Relaxed crystal structures

Na2BeF4 (P21/c), relaxed in r2SCAN:
{"group": "P2_1/c", "cell": {"a": 5.533, "b": 7.926, "c": 8.773, "beta": 118.44}, "sites": [["Na", "4e", 0.0865, 0.1562, 0.3735], ["Na", "4e", 0.3531, 0.0137, 0.1338], ["Be", "4e", 0.2544, 0.6952, 0.9621], ["F", "4e", 0.0154, 0.6821, 0.433], ["F", "4e", 0.1743, 0.6067, 0.7896], ["F", "4e", 0.2876, 0.5644, 0.1015], ["F", "4e", 0.4818, 0.1957, 0.9777]]}

K2SrF4 (Pbam), relaxed in r2SCAN:
{"group": "Pbam", "cell": {"a": 6.427, "b": 10.79, "c": 3.814}, "sites": [["K", "4g", 0.0594, 0.3183, 0], ["Sr", "2b", 0, 0, 0.5], ["F", "4g", 0.2246, 0.0421, 0], ["F", "4h", 0.1541, 0.7988, 0.5]]}

K2SrF4 (I-42d), relaxed in r2SCAN:
{"group": "I-42d", "cell": {"a": 7.611, "c": 7.775}, "sites": [["Sr", "4a", 0, 0, 0], ["K", "8d", 0.3933, 0.25, 0.125], ["F", "16e", 0.0664, 0.3168, 0.9646]]}

K2CaI4 (Pbam), relaxed in r2SCAN:
{"group": "Pbam", "cell": {"a": 8.768, "b": 14.497, "c": 4.789}, "sites": [["K", "4g", 0.0882, 0.3204, 0], ["Ca", "2b", 0, 0, 0.5], ["I", "4g", 0.2307, 0.0484, 0], ["I", "4h", 0.1239, 0.7996, 0.5]]}

Li2CaI4 (C2/m), relaxed in r2SCAN:
{"group": "C2/m", "cell": {"a": 14.849, "b": 4.608, "c": 7.771, "beta": 103.33}, "sites": [["Li", "4i", 0.3222, 0, 0.4105], ["Ca", "2a", 0, 0, 0], ["I", "4i", 0.129, 0, 0.3892], ["I", "4i", 0.3783, 0, 0.099]]}

Li2CaI4 (P4122), relaxed in r2SCAN:
{"group": "P4_122", "cell": {"a": 8.879, "c": 12.523}, "sites": [["Li", "4a", 0, 0.2251, 0], ["Ca", "4b", 0.5, 0.2377, 0], ["Li", "4c", 0.248, 0.248, 0.375], ["I", "8d", 0.2431, 0.0012, 0.991], ["I", "8d", 0.2454, 0.4865, 0.0003]]}

Na2BeCl4 (Pnma), relaxed in r2SCAN:
{"group": "Pnma", "cell": {"a": 13.324, "b": 8.038, "c": 6.088}, "sites": [["Na", "4a", 0, 0, 0], ["Na", "4c", 0.2274, 0.25, 0.4817], ["Be", "4c", 0.4074, 0.25, 0.9037], ["Cl", "4c", 0.0511, 0.25, 0.7181], ["Cl", "4c", 0.4078, 0.25, 0.2351], ["Cl", "8d", 0.164, 0.5462, 0.2771]]}
